Relaxed surfaces of Hf (Imm2)

Miller indices refer to the conventional cell with roughly a = 3.2 Å, b = 30.0 Å, c = 16.6 Å. A slab's termination, or an adsorbate's site, needn't be the most stable one. Unless it was free, the lattice is the bulk crystal's, which may come from another functional.

A (110) slab (Hf136), relaxed in r2SCAN with the first 48 atoms held:
136
Lattice="16.5243 0 0 -8.2621 15.0351 0 0 0 27.6822" pbc="T T F"
Hf 2.748 9.692 11.722
Hf -2.79 9.782 11.732
Hf 8.28 9.93 11.748
Hf 0.95 12.215 11.991
Hf 6.396 12.191 11.989
Hf -4.599 12.316 12.002
Hf -2.684 14.697 12.256
Hf 2.855 14.697 12.256
Hf 3.664 2.043 12.51
Hf 9.212 2.144 12.521
Hf 14.658 2.168 12.523
Hf 0.018 4.428 12.764
Hf 5.472 4.577 12.78
Hf 11.01 4.666 12.789
Hf 3.64 7.038 13.042
Hf -1.837 7.096 13.049
Hf 9.167 7.158 13.055
Hf -0.006 9.545 13.31
Hf 5.493 9.555 13.311
Hf 10.978 9.789 13.336
Hf -1.843 12.064 13.578
Hf 3.679 12.05 13.577
Hf 9.114 12.271 13.6
Hf 0.056 14.528 13.841
Hf 5.691 14.528 13.841
Hf 0.851 1.75 14.082
Hf 6.419 1.957 14.104
Hf 11.941 1.971 14.105
Hf 2.716 4.232 14.346
Hf 8.256 4.476 14.372
Hf 13.756 4.466 14.371
Hf 0.904 6.862 14.627
Hf 6.426 6.925 14.634
Hf 11.903 6.983 14.64
Hf -2.79 9.444 14.902
Hf 2.748 9.354 14.893
Hf 8.28 9.592 14.918
Hf 0.95 11.877 15.162
Hf 6.396 11.853 15.159
Hf -4.599 11.978 15.173
Hf -2.684 14.359 15.426
Hf 2.855 14.359 15.426
Hf 3.664 1.704 15.68
Hf 9.212 1.806 15.691
Hf 14.658 1.83 15.694
Hf 0.018 4.09 15.935
Hf 5.472 4.238 15.95
Hf 11.01 4.328 15.96
Hf 13.938 0.371 7.747
Hf 11.894 2.674 7.928
Hf 0.845 2.644 7.99
Hf 6.418 2.81 7.957
Hf 2.865 5.024 8.164
Hf -2.545 5.05 8.172
Hf 8.385 5.108 8.226
Hf 0.737 7.554 8.424
Hf 6.242 7.62 8.425
Hf 11.828 7.674 8.486
Hf -2.609 9.985 8.714
Hf 2.876 10.073 8.687
Hf 8.312 10.112 8.743
Hf 6.167 12.402 8.909
Hf 0.689 12.503 8.915
Hf 2.944 14.987 8.989
Hf 5.818 0 9.107
Hf 3.769 2.38 9.297
Hf 9.273 2.433 9.332
Hf 14.794 2.473 9.504
Hf 10.991 4.987 9.649
Hf -0.008 4.894 9.714
Hf 5.44 4.972 9.675
Hf -1.811 7.398 9.934
Hf 3.634 7.392 9.874
Hf 9.204 7.504 9.92
Hf 10.963 10.077 10.125
Hf -0.045 9.88 10.183
Hf 5.403 9.879 10.216
Hf 3.655 12.417 10.432
Hf 8.911 12.599 10.393
Hf -1.817 12.376 10.486
Hf -5.245 14.802 10.463
Hf 5.914 14.8 10.562
Hf 0.089 14.858 10.678
Hf 0.953 2.147 10.907
Hf 11.976 2.239 10.89
Hf 6.453 2.298 10.897
Hf 2.741 4.683 11.19
Hf 8.284 4.801 11.213
Hf 13.737 4.787 11.208
Hf 0.892 7.218 11.481
Hf 6.42 7.266 11.455
Hf 11.879 7.34 11.483
Hf 3.618 6.649 16.195
Hf -1.837 6.758 16.219
Hf 9.152 6.823 16.217
Hf 0.006 9.195 16.459
Hf 5.507 9.248 16.486
Hf 10.976 9.373 16.507
Hf -1.782 11.759 16.745
Hf 3.716 11.713 16.803
Hf 9.115 11.941 16.782
Hf 5.691 14.253 16.995
Hf 0.138 14.194 17.069
Hf 0.642 1.356 17.237
Hf 6.44 1.64 17.204
Hf -5.293 14.25 17.232
Hf 11.915 1.657 17.261
Hf 8.215 4.148 17.503
Hf 13.686 4.159 17.469
Hf 2.693 3.89 17.56
Hf 0.923 6.453 17.758
Hf 6.452 6.636 17.77
Hf 11.934 6.659 17.777
Hf 2.723 8.938 18.01
Hf -2.77 9.093 18.017
Hf 8.222 9.192 17.995
Hf 1.05 11.48 18.264
Hf -4.471 11.626 18.325
Hf 6.436 11.6 18.335
Hf 2.829 14.032 18.586
Hf -2.53 14.062 18.685
Hf 9.011 1.524 18.806
Hf 14.425 1.602 18.752
Hf 0.034 3.826 18.927
Hf 5.652 4.03 18.97
Hf 11.16 4.015 18.993
Hf 3.546 6.278 19.19
Hf 9.022 6.485 19.247
Hf -2.011 6.445 19.262
Hf 0.159 8.83 19.494
Hf 5.638 8.982 19.488
Hf 11.183 9 19.511
Hf 3.547 11.199 19.747
Hf -1.842 11.359 19.735
Hf 9.302 11.374 19.676
Hf 0.205 13.683 19.995

A (021) slab (Hf68), relaxed in r2SCAN with the first 22 atoms held:
68
Lattice="3.1885 0 0 0 44.5675 0 0 0 24.9757" pbc="T T F"
Hf 0 2.72 11.063
Hf 0 17.459 11.227
Hf 0 10.072 11.287
Hf 0 24.848 11.282
Hf 0 39.688 11.256
Hf 0 44.169 11.809
Hf 0 7.001 11.851
Hf 0 14.43 11.87
Hf 0 21.8 11.904
Hf 0 29.239 11.866
Hf 0 36.637 11.933
Hf 1.594 4.645 13.043
Hf 1.594 26.906 13.101
Hf 1.594 41.798 13.073
Hf 1.594 12.147 13.165
Hf 1.594 19.386 13.25
Hf 1.594 31.423 13.504
Hf 1.594 1.626 13.65
Hf 1.594 9.06 13.739
Hf 1.594 16.464 13.672
Hf 1.594 23.833 13.735
Hf 1.594 38.736 13.719
Hf 0 43.143 7.607
Hf 0 13.613 7.708
Hf 0 20.987 7.664
Hf 0 35.861 7.692
Hf 0 2.928 8.123
Hf 0 32.744 8.099
Hf 0 10.503 8.235
Hf 0 17.832 8.155
Hf 0 39.987 8.19
Hf 0 25.309 8.283
Hf 0 29.453 8.711
Hf 1.594 0.563 9.253
Hf 1.594 8.157 9.425
Hf 1.594 15.493 9.391
Hf 1.594 22.873 9.404
Hf 1.594 37.626 9.551
Hf 1.594 34.594 9.846
Hf 1.594 4.976 9.898
Hf 1.594 19.823 9.923
Hf 1.594 42.026 9.898
Hf 1.594 12.418 9.999
Hf 1.594 27.225 10.068
Hf 1.594 31.497 10.316
Hf 0 6.689 15.021
Hf 0 29.21 14.967
Hf 0 33.592 14.982
Hf 0 43.879 14.984
Hf 0 14.079 15.119
Hf 0 21.525 15.065
Hf 0 36.55 15.158
Hf 0 3.604 15.533
Hf 0 10.97 15.56
Hf 0 26 15.625
Hf 0 40.759 15.578
Hf 0 18.486 15.7
Hf 1.594 31.443 16.486
Hf 1.594 1.263 16.756
Hf 1.594 8.664 16.819
Hf 1.594 23.548 16.771
Hf 1.594 38.431 16.84
Hf 1.594 34.881 17.105
Hf 1.594 28.083 17.207
Hf 1.594 5.475 17.274
Hf 1.594 12.706 17.305
Hf 1.594 20.472 17.345
Hf 1.594 42.669 17.258

A (161) slab (Hf136), relaxed in r2SCAN with the first 49 atoms held:
136
Lattice="16.8291 0 0 -6.6022 17.6558 0 0 0 25.0164" pbc="T T F"
Hf -4.204 15.453 10.428
Hf 2.95 3.821 10.504
Hf 15.621 0.208 11.121
Hf 7.185 0.26 11.149
Hf 7.894 6.1 11.144
Hf 0 12.008 11.14
Hf 8.394 11.961 11.105
Hf -0.41 6.088 11.162
Hf -0.02 3.051 11.26
Hf 8.417 3.084 11.286
Hf 9.021 8.946 11.272
Hf 0.584 8.984 11.29
Hf 1.217 14.843 11.281
Hf 9.632 14.841 11.279
Hf 5.385 11.256 11.895
Hf 13.332 5.541 12.033
Hf -2.998 11.479 12.042
Hf 6.021 17.281 11.989
Hf 6.014 8.32 12.111
Hf 6.595 14.242 12.128
Hf -2.425 17.51 12.126
Hf 13.839 2.516 12.165
Hf 5.41 2.6 12.214
Hf -2.386 8.401 12.165
Hf -1.82 14.338 12.189
Hf 2.434 10.719 12.802
Hf 10.282 4.991 12.909
Hf 2.95 7.665 12.919
Hf 10.825 10.906 12.914
Hf 3.014 16.744 12.884
Hf 3.607 13.679 13.011
Hf -5.376 16.926 13.004
Hf 10.858 1.954 13.05
Hf 11.462 7.847 13.055
Hf -4.808 13.787 13.079
Hf 2.346 2.156 13.155
Hf -1.014 4.423 13.813
Hf 7.29 4.434 13.795
Hf -0.604 10.343 13.791
Hf 7.789 10.296 13.756
Hf 8.415 16.198 13.772
Hf -0.021 16.25 13.8
Hf 7.813 1.418 13.937
Hf 16.205 1.385 13.911
Hf -0.02 7.318 13.941
Hf 8.417 7.281 13.923
Hf 0.613 13.178 13.932
Hf 9.028 13.176 13.93
Hf 4.781 9.591 14.546
Hf 10.849 2.313 7.742
Hf 3.568 14.04 7.731
Hf 11.437 8.182 7.77
Hf 4.162 11.079 7.846
Hf -4.802 14.131 7.777
Hf 2.524 2.511 7.928
Hf 12.038 5.18 7.878
Hf 12.526 11.141 7.891
Hf 4.756 16.955 7.883
Hf -3.731 17.139 7.94
Hf -0.485 1.786 8.483
Hf 7.786 1.83 8.528
Hf 9.071 13.549 8.53
Hf 8.463 7.615 8.616
Hf -0.08 7.71 8.596
Hf 0.61 13.602 8.564
Hf 0.505 4.619 8.685
Hf 9.138 4.557 8.716
Hf 9.663 10.422 8.665
Hf 10.262 16.345 8.688
Hf 1.862 16.373 8.671
Hf 1.198 10.543 8.785
Hf 13.176 1.244 9.343
Hf 5.921 13.028 9.277
Hf 13.783 7.146 9.373
Hf -2.493 13.097 9.395
Hf 4.727 1.436 9.496
Hf 6.153 4.104 9.486
Hf -1.764 10.01 9.498
Hf 6.678 10.028 9.509
Hf 7.254 15.846 9.528
Hf 14.513 4.112 9.553
Hf -1.199 15.946 9.579
Hf 2.293 6.743 9.971
Hf 10.185 0.796 10.236
Hf 2.984 12.464 10.223
Hf 1.804 0.867 10.324
Hf 10.851 6.669 10.27
Hf 3.643 9.479 10.299
Hf 11.391 12.583 10.278
Hf 11.516 3.617 10.391
Hf 12.058 9.532 10.384
Hf 4.215 15.37 10.359
Hf 1.79 5.023 12.986
Hf 12.608 3.888 14.701
Hf 4.203 4.012 14.707
Hf -3.611 9.819 14.692
Hf 6.027 12.552 14.738
Hf 5.38 15.59 14.66
Hf -3.016 15.798 14.733
Hf 13.241 0.818 14.81
Hf 5.497 6.685 14.796
Hf 13.859 6.717 14.832
Hf -2.38 12.687 14.843
Hf 4.824 0.987 14.918
Hf 2.399 6.324 15.544
Hf 1.803 9.326 15.532
Hf 10.164 9.309 15.494
Hf 2.403 15.154 15.505
Hf 10.806 15.254 15.539
Hf 9.562 3.424 15.577
Hf 3.091 12.082 15.584
Hf 10.32 0.358 15.681
Hf 10.901 6.265 15.739
Hf 11.503 12.166 15.737
Hf 1.848 0.406 15.754
Hf 6.624 2.892 16.313
Hf 7.298 8.8 16.32
Hf 14.906 2.911 16.374
Hf -1.279 8.779 16.402
Hf -0.665 14.696 16.419
Hf 7.786 14.686 16.364
Hf -0.665 5.72 16.455
Hf 7.828 5.704 16.451
Hf 0.011 11.582 16.51
Hf 0.601 17.469 16.482
Hf 8.947 17.457 16.51
Hf 8.317 11.588 16.552
Hf 5.281 10.902 17.121
Hf 4.954 13.918 17.148
Hf 12.124 2.297 17.175
Hf 12.65 8.264 17.188
Hf -3.521 14.225 17.218
Hf 13.26 5.215 17.334
Hf -2.964 11.117 17.317
Hf 5.985 16.906 17.286
Hf -2.275 17.018 17.368

A (073) slab (Hf136), relaxed in r2SCAN with the first 50 atoms held:
136
Lattice="3.1885 0 0 1.5943 73.1881 0 0 0 28.2675" pbc="T T F"
Hf 3.189 13.127 11.721
Hf 1.594 37.558 11.778
Hf 3.189 61.86 11.834
Hf 1.594 25.825 11.905
Hf 3.189 1.295 11.989
Hf 3.189 50.055 12.079
Hf 1.594 30.177 12.243
Hf 3.189 5.75 12.348
Hf 3.189 54.478 12.328
Hf 3.189 42.683 12.583
Hf 1.594 67.092 12.58
Hf 1.594 18.125 12.755
Hf 1.594 71.519 12.823
Hf 1.594 22.716 12.888
Hf 3.189 47.063 12.93
Hf 3.189 35.322 13.203
Hf 1.594 11.026 13.281
Hf 3.189 27.974 13.536
Hf 3.189 39.711 13.454
Hf 1.594 64.088 13.456
Hf 1.594 15.122 13.585
Hf 1.594 3.453 13.749
Hf 1.594 52.245 13.736
Hf 1.594 56.779 13.796
Hf 1.594 7.909 14.017
Hf 3.189 32.302 13.997
Hf 3.189 20.411 14.304
Hf 3.189 69.282 14.251
Hf 3.189 24.922 14.516
Hf 1.594 44.758 14.455
Hf 1.594 0.498 14.574
Hf 1.594 49.229 14.601
Hf 1.594 37.534 14.918
Hf 3.189 61.906 14.9
Hf 1.594 41.876 15.097
Hf 3.189 17.42 15.21
Hf 3.189 66.307 15.154
Hf 3.189 54.574 15.28
Hf 1.594 30.044 15.365
Hf 3.189 5.616 15.454
Hf 3.189 58.925 15.618
Hf 3.189 10.039 15.704
Hf 1.594 34.499 15.724
Hf 1.594 22.653 15.956
Hf 1.594 71.432 15.959
Hf 3.189 46.873 16.13
Hf 1.594 27.079 16.198
Hf 3.189 2.624 16.305
Hf 3.189 51.464 16.264
Hf 1.594 64.07 16.578
Hf 3.189 11.962 7.645
Hf 1.594 36.513 7.646
Hf 3.189 60.749 7.694
Hf 1.594 40.621 7.859
Hf 3.189 64.8 7.92
Hf 3.189 16.187 7.962
Hf 3.189 4.753 8.264
Hf 3.189 57.675 8.297
Hf 3.189 8.838 8.419
Hf 1.594 33.596 8.432
Hf 1.594 70.266 8.712
Hf 1.594 21.356 8.82
Hf 3.189 45.932 8.775
Hf 3.189 1.521 8.917
Hf 1.594 25.699 8.947
Hf 3.189 50.284 9.04
Hf 3.189 54.422 9.129
Hf 1.594 13.967 9.232
Hf 3.189 38.47 9.229
Hf 3.189 42.791 9.423
Hf 1.594 62.636 9.419
Hf 1.594 67.078 9.399
Hf 1.594 18.257 9.576
Hf 1.594 6.691 9.903
Hf 1.594 59.634 9.925
Hf 1.594 10.946 9.961
Hf 3.189 35.446 10.014
Hf 3.189 72.372 10.232
Hf 3.189 23.489 10.293
Hf 1.594 47.968 10.351
Hf 1.594 3.591 10.548
Hf 3.189 27.902 10.453
Hf 1.594 56.58 10.578
Hf 1.594 52.343 10.668
Hf 1.594 40.67 10.893
Hf 3.189 64.969 10.917
Hf 3.189 16.091 11.078
Hf 1.594 44.981 11.114
Hf 3.189 69.345 11.053
Hf 3.189 20.498 11.183
Hf 1.594 33.199 11.477
Hf 3.189 8.864 11.592
Hf 1.594 12.629 16.172
Hf 3.189 39.603 16.523
Hf 1.594 19.818 16.794
Hf 1.594 68.44 16.793
Hf 3.189 43.978 16.901
Hf 1.594 56.69 16.999
Hf 3.189 32.177 17.186
Hf 1.594 7.835 17.284
Hf 1.594 60.942 17.371
Hf 3.189 36.555 17.468
Hf 3.189 15.039 17.561
Hf 3.189 24.901 17.72
Hf 1.594 0.407 17.795
Hf 1.594 49.257 17.766
Hf 1.594 53.633 17.839
Hf 3.189 29.177 17.901
Hf 1.594 4.788 17.997
Hf 3.189 10.844 18.317
Hf 3.189 17.853 18.333
Hf 3.189 66.255 18.345
Hf 3.189 21.897 18.53
Hf 3.189 70.566 18.496
Hf 3.189 41.547 18.657
Hf 1.594 46.297 18.658
Hf 3.189 58.773 18.775
Hf 1.594 34.376 18.876
Hf 1.594 38.891 19.073
Hf 3.189 63.209 19.119
Hf 1.594 13.172 19.282
Hf 1.594 27.009 19.343
Hf 3.189 51.421 19.311
Hf 3.189 2.515 19.396
Hf 3.189 55.645 19.375
Hf 1.594 31.168 19.512
Hf 3.189 6.809 19.563
Hf 1.594 68.379 19.94
Hf 1.594 16.094 20.022
Hf 1.594 19.762 19.995
Hf 1.594 23.893 20.095
Hf 3.189 48.405 20.129
Hf 1.594 72.527 20.122
Hf 3.189 36.571 20.397
Hf 1.594 60.946 20.367
Hf 1.594 65.244 20.674

A (031) slab (Hf68), relaxed in r2SCAN with the first 33 atoms held:
68
Lattice="3.1885 0 0 1.5943 28.9461 0 0 0 30.9057" pbc="T T F"
Hf 1.594 28.649 11.729
Hf 1.594 9.362 11.77
Hf 3.189 14.661 11.8
Hf 3.189 19.013 11.753
Hf 1.594 24.316 12.058
Hf 1.594 4.787 12.173
Hf 3.189 11.743 13.129
Hf 1.594 21.396 13.212
Hf 1.594 1.901 13.347
Hf 3.189 7.238 13.445
Hf 1.594 16.929 13.375
Hf 3.189 26.744 13.523
Hf 1.594 14.082 14.548
Hf 3.189 23.734 14.617
Hf 3.189 4.374 14.693
Hf 1.594 9.658 14.824
Hf 3.189 19.278 14.871
Hf 1.594 6.776 16.044
Hf 3.189 16.439 16.035
Hf 1.594 26.046 16.045
Hf 3.189 12.027 16.228
Hf 1.594 21.625 16.312
Hf 3.189 28.503 17.234
Hf 3.189 9.178 17.471
Hf 1.594 18.752 17.506
Hf 3.189 4.777 17.732
Hf 1.594 14.362 17.673
Hf 3.189 23.992 17.703
Hf 3.189 1.901 18.793
Hf 1.594 11.512 18.884
Hf 3.189 21.098 18.913
Hf 1.594 26.486 18.965
Hf 1.594 7.123 19.147
Hf 1.594 11.854 7.54
Hf 3.189 2.303 7.64
Hf 3.189 21.745 7.613
Hf 1.594 27.01 7.844
Hf 1.594 7.524 7.881
Hf 3.189 14.191 8.794
Hf 1.594 23.998 8.932
Hf 1.594 4.544 8.998
Hf 3.189 9.808 9.112
Hf 1.594 19.69 9.131
Hf 1.594 0.263 9.167
Hf 3.189 6.956 10.327
Hf 1.594 16.706 10.281
Hf 3.189 26.335 10.274
Hf 1.594 12.274 10.49
Hf 3.189 22.012 10.605
Hf 3.189 2.579 10.753
Hf 3.189 16.625 19.272
Hf 1.594 4.117 20.292
Hf 3.189 13.785 20.331
Hf 1.594 23.372 20.327
Hf 3.189 28.793 20.411
Hf 3.189 9.486 20.643
Hf 1.594 19.045 20.671
Hf 3.189 25.84 21.592
Hf 3.189 6.55 21.762
Hf 3.189 2.114 21.926
Hf 1.594 16.18 21.852
Hf 1.594 11.769 22.001
Hf 3.189 21.469 22.064
Hf 1.594 28.008 22.891
Hf 1.594 8.738 23.076
Hf 3.189 18.464 23.083
Hf 1.594 4.459 23.271
Hf 1.594 23.91 23.268

A (032) slab (Hf136), relaxed in r2SCAN with the first 45 atoms held:
136
Lattice="3.1885 0 0 0 77.6767 0 0 0 26.895" pbc="T T F"
Hf 1.594 65.195 11.626
Hf 0 0.356 11.758
Hf 0 26.172 11.821
Hf 0 49.144 11.778
Hf 1.594 13.332 11.872
Hf 1.594 38.968 11.904
Hf 1.594 62.002 11.92
Hf 1.594 10.194 11.999
Hf 0 23.066 12.001
Hf 0 74.932 11.993
Hf 1.594 35.856 12.061
Hf 1.594 46.669 12.747
Hf 0 59.475 12.832
Hf 0 7.648 12.867
Hf 1.594 72.439 12.897
Hf 0 4.584 13.03
Hf 1.594 17.532 12.99
Hf 1.594 20.485 12.989
Hf 0 30.434 13.026
Hf 1.594 43.42 13.032
Hf 0 56.352 13.034
Hf 1.594 69.32 13.017
Hf 1.594 2.083 13.892
Hf 1.594 27.948 13.915
Hf 0 40.863 13.913
Hf 0 66.818 13.861
Hf 1.594 50.843 14.023
Hf 1.594 53.908 13.969
Hf 0 63.743 14.031
Hf 0 11.939 14.096
Hf 0 15.142 14.055
Hf 1.594 24.817 14.103
Hf 0 37.747 14.147
Hf 1.594 76.67 14.096
Hf 0 48.413 14.806
Hf 1.594 61.249 14.938
Hf 1.594 9.389 15.002
Hf 1.594 32.361 14.958
Hf 0 22.185 15.084
Hf 0 45.22 15.1
Hf 0 74.226 15.053
Hf 1.594 6.283 15.182
Hf 0 19.073 15.242
Hf 1.594 58.149 15.173
Hf 0 71.088 15.179
Hf 1.594 35.9 7.715
Hf 1.594 58.584 7.743
Hf 1.594 61.722 7.666
Hf 0 74.798 7.708
Hf 1.594 6.872 7.762
Hf 1.594 10.083 7.79
Hf 0 19.744 7.786
Hf 0 22.875 7.75
Hf 1.594 32.772 7.771
Hf 0 45.53 7.845
Hf 0 71.786 7.843
Hf 0 4.345 8.549
Hf 1.594 17.233 8.617
Hf 0 56.195 8.608
Hf 0 1.077 8.729
Hf 1.594 43.031 8.657
Hf 1.594 65.811 8.717
Hf 1.594 13.979 8.806
Hf 1.594 39.755 8.829
Hf 0 27.044 8.892
Hf 0 49.837 8.996
Hf 0 63.378 9.575
Hf 1.594 24.508 9.683
Hf 0 34.337 9.747
Hf 1.594 47.376 9.741
Hf 1.594 76.338 9.686
Hf 0 8.485 9.812
Hf 0 11.604 9.794
Hf 1.594 21.385 9.836
Hf 0 31.177 9.838
Hf 0 37.345 9.808
Hf 0 60.247 9.773
Hf 1.594 73.24 9.802
Hf 1.594 5.918 10.676
Hf 0 18.829 10.7
Hf 0 44.751 10.701
Hf 1.594 57.728 10.709
Hf 0 70.725 10.743
Hf 1.594 2.809 10.762
Hf 0 15.735 10.817
Hf 0 67.601 10.783
Hf 1.594 28.644 10.916
Hf 0 41.506 10.853
Hf 1.594 54.673 10.901
Hf 0 52.136 11.637
Hf 1.594 32.873 12.004
Hf 0 34.904 14.755
Hf 0 29.731 16.041
Hf 1.594 42.754 16.114
Hf 1.594 68.617 16.129
Hf 0 0.75 16.179
Hf 0 3.814 16.167
Hf 1.594 39.609 16.244
Hf 0 55.705 16.175
Hf 1.594 65.509 16.239
Hf 1.594 13.784 16.262
Hf 0 26.6 16.254
Hf 0 52.593 16.282
Hf 0 16.372 16.743
Hf 1.594 24.061 17.143
Hf 0 36.995 17.092
Hf 1.594 46.946 17.12
Hf 1.594 50.028 17.083
Hf 0 62.964 17.126
Hf 0 11.159 17.155
Hf 0 59.863 17.239
Hf 1.594 72.749 17.21
Hf 0 7.994 17.325
Hf 1.594 34.338 17.284
Hf 1.594 75.847 17.31
Hf 1.594 20.941 17.384
Hf 1.594 31.409 17.92
Hf 0 44.539 18.114
Hf 1.594 2.27 18.204
Hf 1.594 5.483 18.193
Hf 1.594 57.462 18.211
Hf 0 70.37 18.2
Hf 1.594 28.242 18.277
Hf 0 41.229 18.35
Hf 0 67.124 18.336
Hf 1.594 54.174 18.379
Hf 1.594 12.705 19.069
Hf 1.594 38.692 19.055
Hf 0 48.445 19.136
Hf 1.594 9.658 19.246
Hf 0 25.729 19.155
Hf 0 51.627 19.157
Hf 1.594 61.422 19.209
Hf 1.594 64.599 19.155
Hf 0 74.107 19.242
Hf 0 22.659 19.251

A (001) slab (Hf68), relaxed in r2SCAN with the first 22 atoms held:
68
Lattice="3.1885 0 0 0 29.9007 0 0 0 29.7586" pbc="T T F"
Hf 0 9.939 13.04
Hf 0 19.961 13.04
Hf 0 4.794 13.064
Hf 0 14.95 13.102
Hf 0 25.107 13.064
Hf 1.594 2.27 13.898
Hf 1.594 27.631 13.898
Hf 1.594 7.411 13.951
Hf 1.594 12.454 13.996
Hf 1.594 17.447 13.996
Hf 1.594 22.489 13.951
Hf 1.594 4.766 15.762
Hf 1.594 9.917 15.794
Hf 1.594 19.983 15.794
Hf 1.594 25.135 15.762
Hf 1.594 14.95 15.901
Hf 0 2.394 16.71
Hf 0 7.418 16.687
Hf 0 12.459 16.725
Hf 0 17.442 16.725
Hf 0 22.483 16.687
Hf 0 27.507 16.71
Hf 0 5.078 7.538
Hf 0 24.823 7.538
Hf 0 10.11 7.66
Hf 0 19.791 7.66
Hf 1.594 2.58 8.402
Hf 1.594 27.321 8.402
Hf 1.594 7.532 8.484
Hf 1.594 12.485 8.531
Hf 1.594 17.416 8.531
Hf 1.594 22.369 8.484
Hf 0 0 9.287
Hf 1.594 4.979 10.2
Hf 1.594 24.922 10.2
Hf 1.594 9.961 10.304
Hf 1.594 14.95 10.332
Hf 1.594 19.939 10.304
Hf 0 2.499 11.079
Hf 0 27.402 11.079
Hf 0 7.443 11.225
Hf 0 12.45 11.193
Hf 0 17.451 11.193
Hf 0 22.458 11.225
Hf 1.594 0 11.888
Hf 0 4.936 18.514
Hf 0 9.872 18.537
Hf 0 20.029 18.537
Hf 0 24.965 18.514
Hf 0 0 18.628
Hf 0 14.95 18.856
Hf 1.594 2.486 19.439
Hf 1.594 12.337 19.389
Hf 1.594 17.563 19.389
Hf 1.594 27.415 19.439
Hf 1.594 7.455 19.518
Hf 1.594 22.446 19.518
Hf 1.594 0 21.308
Hf 1.594 4.991 21.26
Hf 1.594 10.077 21.266
Hf 1.594 19.824 21.266
Hf 1.594 24.91 21.26
Hf 0 13.37 21.625
Hf 0 16.531 21.625
Hf 0 7.622 22.126
Hf 0 22.278 22.126
Hf 0 2.526 22.151
Hf 0 27.375 22.151

A (035) slab (Hf136), relaxed in r2SCAN with the first 51 atoms held:
136
Lattice="3.1885 0 0 1.5943 78.7539 0 0 0 27.303" pbc="T T F"
Hf 3.189 71.719 11.341
Hf 1.594 22.06 11.381
Hf 1.594 74.483 11.359
Hf 1.594 9.076 11.768
Hf 1.594 61.545 11.779
Hf 3.189 11.719 11.873
Hf 3.189 35.338 11.854
Hf 1.594 37.954 11.872
Hf 3.189 64.184 11.854
Hf 1.594 25.033 12.289
Hf 3.189 27.686 12.349
Hf 1.594 77.442 12.32
Hf 1.594 1.393 12.403
Hf 1.594 53.798 12.42
Hf 3.189 14.633 12.836
Hf 1.594 40.937 12.818
Hf 3.189 43.623 12.887
Hf 1.594 69.586 12.927
Hf 1.594 17.321 12.952
Hf 3.189 30.613 13.309
Hf 1.594 56.786 13.334
Hf 3.189 7.005 13.405
Hf 1.594 33.25 13.432
Hf 3.189 59.489 13.443
Hf 1.594 4.391 13.529
Hf 3.189 46.704 13.774
Hf 1.594 49.253 13.927
Hf 1.594 72.542 13.911
Hf 1.594 20.29 13.974
Hf 3.189 22.914 13.972
Hf 3.189 75.351 13.954
Hf 3.189 62.619 14.359
Hf 1.594 65.277 14.355
Hf 3.189 9.756 14.478
Hf 1.594 12.52 14.496
Hf 1.594 36.2 14.454
Hf 3.189 38.851 14.518
Hf 3.189 25.867 14.905
Hf 3.189 78.336 14.916
Hf 3.189 2.221 14.991
Hf 1.594 28.51 15.01
Hf 1.594 52.129 14.991
Hf 3.189 54.745 15.009
Hf 3.189 41.824 15.425
Hf 1.594 15.479 15.457
Hf 3.189 18.184 15.54
Hf 1.594 44.477 15.486
Hf 3.189 70.589 15.557
Hf 1.594 31.424 15.972
Hf 3.189 57.728 15.955
Hf 1.594 60.414 16.024
Hf 3.189 13.113 7.677
Hf 1.594 15.638 7.737
Hf 1.594 39.236 7.803
Hf 3.189 41.842 7.751
Hf 1.594 68.068 7.812
Hf 3.189 29.093 8.156
Hf 1.594 2.734 8.33
Hf 3.189 5.246 8.322
Hf 1.594 31.587 8.29
Hf 3.189 57.681 8.411
Hf 3.189 44.911 8.644
Hf 1.594 71.043 8.721
Hf 1.594 18.633 8.772
Hf 1.594 47.482 8.754
Hf 3.189 21.22 8.856
Hf 3.189 73.641 8.856
Hf 3.189 8.24 9.22
Hf 1.594 10.911 9.296
Hf 3.189 37.146 9.335
Hf 3.189 60.582 9.269
Hf 1.594 63.275 9.321
Hf 3.189 65.997 9.319
Hf 1.594 53.012 9.722
Hf 3.189 24.201 9.751
Hf 1.594 26.873 9.797
Hf 3.189 76.606 9.783
Hf 3.189 0.562 9.874
Hf 1.594 13.813 10.2
Hf 3.189 40.072 10.226
Hf 1.594 42.739 10.244
Hf 3.189 68.905 10.199
Hf 3.189 16.441 10.271
Hf 3.189 55.629 10.59
Hf 1.594 29.834 10.721
Hf 1.594 6.119 10.806
Hf 3.189 32.411 10.793
Hf 1.594 58.418 10.779
Hf 3.189 3.507 10.856
Hf 1.594 45.764 11.212
Hf 3.189 48.336 11.234
Hf 3.189 19.416 11.316
Hf 1.594 66.835 11.865
Hf 3.189 51.307 12.11
Hf 3.189 67.75 14.815
Hf 1.594 7.665 16.095
Hf 3.189 34.104 16.103
Hf 1.594 4.463 16.449
Hf 3.189 21.054 16.459
Hf 1.594 47.417 16.502
Hf 3.189 73.571 16.546
Hf 3.189 50.047 16.614
Hf 1.594 76.256 16.552
Hf 1.594 23.682 16.677
Hf 1.594 63.37 17.049
Hf 1.594 10.672 17.087
Hf 3.189 13.402 17.144
Hf 3.189 37.087 17.116
Hf 1.594 39.721 17.124
Hf 1.594 66.304 17.228
Hf 3.189 0.492 17.442
Hf 1.594 26.647 17.482
Hf 3.189 29.251 17.538
Hf 3.189 52.954 17.53
Hf 1.594 55.607 17.562
Hf 3.189 16.37 18.038
Hf 1.594 42.627 17.99
Hf 3.189 45.272 18.076
Hf 3.189 68.711 18.056
Hf 1.594 71.432 18.088
Hf 1.594 19.161 18.212
Hf 3.189 8.533 18.492
Hf 3.189 32.266 18.507
Hf 1.594 58.642 18.458
Hf 1.594 34.884 18.624
Hf 3.189 61.301 18.552
Hf 3.189 22.313 18.946
Hf 1.594 74.499 19.011
Hf 3.189 77.111 18.972
Hf 3.189 48.225 19.057
Hf 1.594 50.75 19.138
Hf 3.189 64.65 19.199
Hf 3.189 11.516 19.548
Hf 1.594 14.095 19.616
Hf 1.594 37.917 19.621
Hf 3.189 40.441 19.647
